Relaxed point defects in TiPd2 (I4/mmm)

Each is one defect in a periodic cell, named by the atoms that it adds and removes. Nearby atoms may have rearranged, and its site needn't be the most stable one. Unless it was free, the lattice is the bulk crystal's, which may come from another functional.

One Ti vacancy (Pd32Ti15), relaxed in r2SCAN:
47
Lattice="-8.1097 1.6219 -4.3406 -3.2439 3.2439 8.6812 -3.2439 9.7317 0" pbc="T T T"
Pd -6.579 3.078 -2.953
Pd -9.701 6.571 -2.988
Pd -9.792 9.827 -3.019
Pd -4.92 4.747 -1.41
Pd -8.064 4.905 -1.395
Pd -4.834 1.589 -1.301
Pd -8.139 8.234 -1.341
Pd -11.313 11.288 -1.18
Ti -9.724 6.493 -0.097
Ti -3.242 6.529 -0.078
Ti -3.21 3.198 0.032
Ti -6.433 6.545 -0.044
Ti -6.483 3.242 0.062
Ti -9.743 9.727 0.125
Ti -6.459 9.714 0.069
Pd -4.809 4.908 1.327
Pd -4.721 8.214 1.342
Pd -1.461 1.437 1.417
Pd -8.065 4.943 1.355
Pd -8.2 8 1.395
Pd -11.37 8.07 1.363
Pd -8.134 11.305 1.415
Pd -11.467 11.438 1.521
Pd -3.131 3.159 2.82
Pd -6.464 3.292 2.926
Pd -6.398 6.597 2.945
Pd -13.137 13.161 2.923
Pd -9.877 6.384 2.999
Pd -3.227 6.527 2.978
Pd -9.789 9.689 3.013
Pd -6.532 9.654 2.985
Ti -4.855 4.87 4.216
Ti -1.622 1.622 4.341
Ti -8.138 4.884 4.272
Ti -11.387 11.4 4.308
Ti -8.115 11.355 4.278
Ti -11.356 8.069 4.419
Ti -8.165 8.052 4.385
Ti -4.873 8.104 4.437
Pd -3.285 3.309 5.52
Pd -9.763 13.009 5.642
Pd -6.458 6.364 5.682
Pd -6.533 9.693 5.735
Pd -9.678 9.851 5.75
Pd -4.897 8.026 7.328
Pd -8.018 11.52 7.293
Pd -4.806 4.771 7.36
